Relaxed surfaces of Li2SiO3 (Cmc21)

Miller indices refer to the conventional cell with roughly a = 9.3 Å, b = 5.4 Å, c = 4.7 Å. A slab's termination, or an adsorbate's site, needn't be the most stable one. Unless it was free, the lattice is the bulk crystal's, which may come from another functional.

A (100) slab (12 Li, 18 O and 6 Si atoms), relaxed in r2SCAN:
36
Lattice="4.6642 0 0 0 5.3641 0 0 0 26.6699" pbc="T T F"
Li 2.309 1.885 7.155
Li 4.641 3.479 7.155
O 0.445 1.695 7.304
O 2.777 3.669 7.304
O 3.042 0.623 8.616
Si 0.035 0.925 8.631
Si 2.367 4.439 8.631
O 0.71 4.741 8.616
O 0.406 1.641 10.012
O 2.738 3.723 10.012
Li 2.335 1.852 10.289
Li 0.003 3.512 10.289
Li 4.662 0.831 11.702
Li 2.33 4.533 11.702
O 2.739 1.024 11.976
O 0.407 4.34 11.976
Si 2.35 1.763 13.335
O 0.697 2.06 13.335
O 3.029 3.304 13.335
Si 0.018 3.602 13.335
O 2.739 1.024 14.694
O 0.407 4.34 14.694
Li 4.662 0.831 14.967
Li 2.33 4.533 14.967
Li 2.335 1.852 16.381
Li 0.003 3.512 16.381
O 0.406 1.641 16.658
O 2.738 3.723 16.658
Si 0.035 0.925 18.039
Si 2.367 4.439 18.039
O 3.042 0.623 18.054
O 0.71 4.741 18.054
O 0.445 1.695 19.366
O 2.777 3.669 19.366
Li 2.309 1.885 19.515
Li 4.641 3.479 19.515
